Relaxed surfaces of Cs2Ba4CuZn4Si25Ge4 (I-4)

Miller indices refer to the conventional cell with roughly a = 10.7 Å, c = 15.2 Å. A slab's termination, or an adsorbate's site, needn't be the most stable one. Unless it was free, the lattice is the bulk crystal's, which may come from another functional.

A (101) slab (8 Ba, 4 Cs, 2 Cu, 8 Ge, 50 Si and 8 Zn atoms), relaxed in r2SCAN with the first 40 atoms held:
80
Lattice="10.6863 0 0 -5.3432 9.2866 0 0 0 32.7264" pbc="T T F"
Ba -0.003 3.104 12.433
Si 5.352 0.627 12.542
Ge 3.249 1.873 12.459
Zn 7.381 1.918 12.513
Si 5.367 5.555 12.482
Ba -2.594 7.767 12.538
Ba 2.594 7.763 12.543
Si 3.257 4.322 12.563
Si 7.427 4.329 12.563
Si 0 0 13.611
Si 0.008 6.156 13.829
Si 1.975 1.165 14.439
Si 8.711 1.173 14.428
Si 5.336 6.981 14.404
Si -1.999 5.014 14.588
Si 1.995 5.008 14.587
Si -0.009 8.492 14.562
Si 1.224 3.041 15.722
Si -1.224 3.014 15.76
Cs 5.343 3.106 15.796
Zn 3.341 6.618 15.776
Ge -3.324 6.706 15.768
Ge 2.094 8.835 15.763
Zn -2.037 8.901 15.788
Ba 5.347 9.226 16.93
Si 3.26 0.476 18.04
Si 7.429 0.474 18.033
Si 1.999 2.614 18
Si 8.692 2.611 17.995
Cs 0 6.212 17.981
Si 4.108 6.301 18.033
Si 6.578 6.291 18.047
Zn 7.345 4.274 19.109
Si 5.32 0.815 19.22
Ge 3.324 4.297 19.194
Si -0.008 2.285 19.331
Si -3.363 8.209 19.376
Si 3.363 8.199 19.389
Si 5.35 3.105 19.914
Cu 0 0.032 20.166
Ba 0.012 6.208 8.184
Cs 5.338 2.974 9.331
Si 2.057 8.722 9.344
Si -1.146 3.177 9.378
Si 1.173 3.197 9.364
Si -2.037 8.714 9.398
Si -3.184 6.711 9.47
Si 3.243 6.713 9.465
Zn 1.994 1.174 10.323
Ge 8.696 1.149 10.412
Si 5.357 6.987 10.482
Si -1.979 5.054 10.626
Si 1.996 5.081 10.604
Si 0.022 8.425 10.581
Si -5.312 9.273 11.168
Cu 0.004 6.165 11.432
Ba 5.324 6.178 21.1
Ba 8.071 1.597 21.222
Ba 2.644 1.652 21.23
Ge -2.107 4.992 21.239
Si 0.016 8.705 21.245
Si 0.004 3.76 21.263
Zn 2.044 5.044 21.276
Si -2.071 7.454 21.281
Si 2.058 7.456 21.266
Si 5.348 3.118 22.463
Si -5.327 9.283 22.545
Si 5.454 0.835 23.214
Si 0.099 2.317 23.239
Si 3.337 4.238 23.253
Si 7.305 4.292 23.255
Si -3.354 8.102 23.264
Si 3.289 8.175 23.265
Si 4.142 6.193 24.219
Si 6.398 6.204 24.187
Zn 3.263 0.58 24.294
Zn 8.576 2.499 24.3
Cs 0.091 6.155 24.503
Ge 2.041 2.678 24.606
Ge 7.341 0.411 24.653

A (101) slab (8 Ba, 4 Cs, 2 Cu, 8 Ge, 50 Si and 8 Zn atoms), relaxed in r2SCAN with the first 40 atoms held:
80
Lattice="10.6863 0 0 -5.3432 9.2866 0 0 0 32.8098" pbc="T T F"
Si 5.343 3.138 12.56
Si 0.008 0.007 12.778
Si 5.336 0.833 13.353
Si 3.368 4.311 13.377
Si 7.318 4.303 13.388
Si -0.009 2.344 13.511
Si -3.348 8.146 13.536
Si 3.344 8.153 13.537
Zn 3.341 0.47 14.725
Ge 7.363 0.558 14.718
Ge 2.094 2.687 14.712
Zn 8.649 2.753 14.737
Cs 0 6.244 14.745
Si 4.119 6.152 14.709
Si 6.567 6.179 14.671
Ba 5.347 3.078 15.879
Cs 0 0.064 16.93
Si 3.348 5.749 16.944
Si 7.343 5.752 16.95
Si 6.578 0.142 16.997
Si 4.108 0.153 16.982
Si 2.086 3.613 16.982
Si 8.603 3.614 16.989
Ge -2.02 7.435 18.143
Zn 2.002 7.412 18.058
Si -0.023 3.953 18.169
Si 3.363 2.051 18.338
Si 7.323 2.061 18.325
Si 5.335 5.424 18.28
Si 0.007 6.244 18.863
Cu 5.343 3.17 19.115
Ba 5.34 0.093 20.122
Ge 3.249 8.149 20.149
Si 0.023 2.544 20.172
Ba 2.749 4.756 20.227
Ba 7.937 4.752 20.233
Si 5.352 6.903 20.232
Zn -3.306 8.194 20.202
Si 2.083 1.319 20.252
Si 8.6 1.312 20.253
Cs 0.011 6.103 8.194
Si 2.082 2.578 8.381
Si 8.618 2.556 8.423
Si 4.203 6.376 8.392
Si 6.485 6.377 8.407
Si 3.234 0.614 8.48
Si 7.521 0.578 8.463
Zn 7.335 4.343 9.275
Si 5.374 0.856 9.44
Ge 3.374 4.321 9.383
Si 0.017 2.202 9.462
Si -3.361 8.257 9.549
Si 3.346 8.206 9.599
Si 5.39 3.141 10.114
Cu 10.682 0 10.363
Si 0.002 3.731 11.43
Ge -2.093 5.017 11.386
Zn 2.027 5.046 11.445
Si 0.018 8.704 11.427
Ba 5.33 6.246 11.506
Si -2.079 7.471 11.485
Si 2.059 7.458 11.511
Ba 2.594 1.613 11.573
Ba 8.087 1.61 11.589
Si 0.007 6.265 21.31
Si 5.352 3.157 21.507
Si 0.064 3.974 22.126
Si -2.009 7.389 22.181
Si 1.955 7.44 22.167
Si 7.32 1.979 22.251
Si 3.296 2.077 22.286
Si 5.41 5.466 22.265
Si 4.128 0.046 23.234
Si 6.41 0.05 23.2
Zn -2.159 3.812 23.234
Zn 3.198 5.579 23.271
Cs 0.067 0.005 23.37
Ge 1.874 3.498 23.714
Ge -3.343 5.961 23.708
Ba -0.14 6.186 24.585

A (112) slab (8 Ba, 4 Cs, 2 Cu, 8 Ge, 50 Si and 8 Zn atoms), relaxed in r2SCAN with the first 30 atoms held:
80
Lattice="10.714 0 0 0 15.1127 0 0 0 25.921" pbc="T T F"
Ba 5.435 9.503 10.926
Ba 10.66 1.942 10.95
Si 3.346 12.229 11.498
Si 7.365 12.214 11.479
Si 2.026 14.231 11.47
Si 3.258 2.884 11.587
Si 7.502 2.911 11.632
Si 5.353 6.155 11.62
Si 2.138 8.405 11.629
Zn 8.696 8.478 11.615
Zn 8.731 14.191 11.579
Si 0.045 5.184 11.665
Zn 5.371 3.803 12.3
Si 0.049 7.494 12.374
Ba 8.077 5.615 13.547
Cs 5.385 0 13.615
Si 1.268 0.061 13.595
Si 9.501 0.063 13.642
Si 1.985 2.384 13.579
Si 8.793 2.372 13.642
Cu 0.028 3.778 13.615
Si 5.385 7.556 13.615
Si 7.386 8.948 13.629
Si 3.39 8.958 13.593
Cs 0.028 11.335 13.615
Zn 4.07 11.31 13.607
Ge 6.614 11.282 13.611
Ba 2.696 5.61 13.679
Ge 5.388 3.831 14.844
Si 0.014 7.495 14.855
Si 8.672 1.32 7.929
Ge 1.396 3.891 8.096
Ba 2.611 13.135 8.113
Si 7.316 9.986 8.184
Ba 8.149 13.153 8.182
Si 0.012 0.168 8.289
Cs 5.449 3.775 8.319
Cs 10.663 7.594 8.349
Si 3.362 9.967 8.285
Cu 5.342 11.234 8.338
Si 1.839 1.574 8.426
Zn 9.642 3.479 8.353
Si 4.138 7.815 8.443
Si 6.51 7.823 8.366
Ge 0.006 11.438 9.493
Si 5.358 15.017 9.939
Ge 7.533 0.902 10.138
Si 8.592 10.452 10.203
Si 5.337 12.732 10.224
Si 0.052 13.788 10.199
Si 3.218 0.871 10.283
Si 2.038 4.639 10.348
Ge 7.374 6.698 10.336
Si 2.098 10.447 10.293
Si 8.751 4.647 10.367
Si 3.368 6.692 10.4
Si 7.5 2.85 15.625
Si 3.213 2.966 15.594
Si 0.076 5.14 15.571
Si 5.457 6.183 15.64
Ge 2.086 8.547 15.617
Si 8.641 8.493 15.617
Si 7.515 12.152 15.696
Si 8.83 14.196 15.683
Si 3.382 12.21 15.761
Ge 1.936 14.186 15.773
Si 7.413 0.717 16.626
Ba 0.045 1.961 16.59
Si 7.538 6.604 16.632
Ba 5.363 9.507 16.556
Zn 3.506 0.846 16.667
Si 8.742 4.683 16.666
Zn 3.274 6.544 16.696
Si 5.476 12.899 16.677
Si 1.998 4.577 16.879
Si 2.086 10.543 16.919
Si 8.543 10.431 17.008
Si 10.7 13.574 16.979
Zn 10.658 11.264 17.502
Si 5.488 15.009 17.486

A (110) slab (8 Ba, 4 Cs, 2 Cu, 8 Ge, 50 Si and 8 Zn atoms), relaxed in r2SCAN with the first 36 atoms held:
80
Lattice="10.714 0 0 -0.0554 10.7139 0 0 0 30.9522" pbc="T T F"
Si 3.349 3.221 12.49
Si 7.368 3.24 12.475
Si 3.294 7.469 12.48
Si 7.301 7.484 12.503
Ge -0.003 1.229 13.317
Zn -0.041 9.4 13.344
Cu 5.357 0 13.369
Zn 6.644 5.35 13.394
Cs -0.028 5.357 13.369
Ge 4.1 5.354 13.422
Si 2.126 1.992 14.249
Si 8.542 8.731 14.236
Si 8.592 2.025 14.259
Si 2.072 8.686 14.264
Si 7.306 0.028 14.775
Si 3.344 10.678 14.764
Ba 5.279 2.668 15.201
Ba 5.383 8.049 15.206
Si 7.324 5.336 15.746
Si 3.328 5.372 15.756
Zn 2.018 3.357 16.226
Si 8.576 3.371 16.299
Si 2.106 7.366 16.265
Ge 8.573 7.385 16.278
Cs 0 0 17.148
Si 6.598 0.028 17.085
Si 5.329 5.357 17.148
Si 4.061 10.694 17.086
Si 10.665 4.116 17.21
Si -0.014 6.598 17.209
Ge 3.318 2.103 18.017
Si 7.332 2.121 17.996
Si 3.304 8.57 18.03
Zn 7.312 8.678 18.069
Si 5.361 3.362 18.549
Si 5.304 7.358 18.539
Si 8.721 0.041 8.154
Si 2.107 0.033 8.404
Ge 3.295 2.015 8.758
Zn 7.394 8.852 8.795
Si 7.546 1.803 8.927
Si 3.14 8.821 8.941
Si 10.698 0.052 9.426
Cs 5.273 5.314 9.632
Si 5.384 1.169 9.658
Si 5.238 9.436 9.695
Si 1.118 5.359 9.885
Si 9.61 5.342 9.961
Ge 8.639 7.454 10.431
Si 8.713 3.195 10.483
Zn 2.016 3.286 10.458
Si 1.889 7.508 10.457
Si 0.002 1.989 10.899
Si 10.639 8.784 10.873
Ba 2.639 0.048 11.629
Ba 8.014 10.654 11.62
Si 5.391 1.948 11.971
Si 5.285 8.749 11.983
Ba 2.66 5.298 18.999
Ba 7.994 5.44 18.988
Si 10.66 3.449 19.545
Si -0.013 7.306 19.547
Si 8.702 2.09 20.043
Si 1.963 2.183 20.098
Si 2 8.533 20.054
Si 8.694 8.626 20.083
Zn 1.078 10.695 20.596
Cu 10.66 5.376 20.947
Ge 5.302 6.598 20.9
Zn 5.316 4.017 20.956
Cs 5.382 0.018 21.071
Ge 9.329 10.711 21.177
Si 7.47 3.358 21.707
Si 3.162 3.385 21.798
Si 7.468 7.324 21.759
Si 3.185 7.353 21.816
Si 1.958 5.347 22.021
Si 8.649 5.314 22.05
Ba 10.642 2.687 22.743
Ba 10.595 8.009 22.738

A (001) slab (8 Ba, 4 Cs, 2 Cu, 8 Ge, 50 Si and 8 Zn atoms), relaxed in r2SCAN with the first 38 atoms held:
80
Lattice="10.6863 0 0 0 10.6863 0 0 0 31.571" pbc="T T F"
Si 3.368 5.35 12.496
Si 7.318 5.336 12.496
Zn 8.649 3.341 12.988
Zn 2.037 7.345 12.988
Ge 2.094 3.324 13.056
Ge 8.592 7.363 13.056
Si 4.108 0.009 13.822
Si 6.578 10.677 13.822
Cs 0 0 13.925
Si 5.343 5.343 13.925
Si 10.677 4.108 14.027
Si 0.009 6.578 14.027
Ge 7.363 2.094 14.794
Ge 3.324 8.592 14.794
Zn 3.341 2.037 14.862
Zn 7.345 8.649 14.862
Si 5.336 3.368 15.354
Si 5.35 7.318 15.354
Ba 2.594 5.34 15.786
Ba 8.093 5.347 15.786
Si 0.008 3.363 16.36
Si 10.678 7.323 16.36
Si 1.995 2.083 16.863
Si 8.687 2.086 16.857
Si 1.999 8.6 16.857
Si 8.692 8.603 16.863
Si 5.367 4.119 17.627
Si 5.32 6.567 17.627
Cs 5.343 0 17.723
Cu 0 5.343 17.723
Si 1.224 0.023 17.818
Si 9.462 10.663 17.818
Si 3.257 3.344 18.588
Si 7.427 3.348 18.583
Si 3.26 7.338 18.583
Si 7.429 7.343 18.588
Si 8.706 5.335 19.085
Si 1.98 5.351 19.085
Ba 7.932 0.061 8.207
Si 5.386 8.635 9.037
Si 5.275 2.039 9.061
Si 7.27 3.249 9.27
Si 3.374 3.295 9.323
Si 3.443 7.439 9.31
Si 7.341 7.398 9.292
Cu 5.329 10.677 10.013
Cs 0.024 5.354 10.096
Si 6.589 5.337 10.209
Si 4.135 5.352 10.227
Si 10.647 1.118 10.434
Si 0.021 9.567 10.404
Si 2.117 2.014 10.932
Si 2.15 8.697 10.919
Si 8.528 1.995 10.953
Si 8.572 8.667 10.956
Si 3.398 0.01 11.398
Si 7.26 10.674 11.442
Ba 5.346 2.614 12.155
Ba 5.343 8.07 12.155
Ba 0.004 2.692 19.54
Ba 10.669 7.983 19.563
Si 1.925 10.667 20.148
Si 8.704 0.023 20.168
Ge 3.275 1.978 20.634
Zn 7.452 2.047 20.62
Zn 3.26 8.657 20.573
Ge 7.421 8.695 20.669
Si 5.29 9.603 21.141
Si 5.419 1.134 21.217
Cs 5.361 5.345 21.408
Si 9.483 5.274 21.396
Si 1.208 5.396 21.386
Si 10.624 10.683 21.677
Zn 1.822 3.244 22.23
Ge 8.895 3.113 22.261
Zn 8.829 7.427 22.256
Ge 1.875 7.514 22.258
Si 10.676 8.691 22.995
Si 0.034 1.925 23.088
Ba 2.752 10.592 23.338
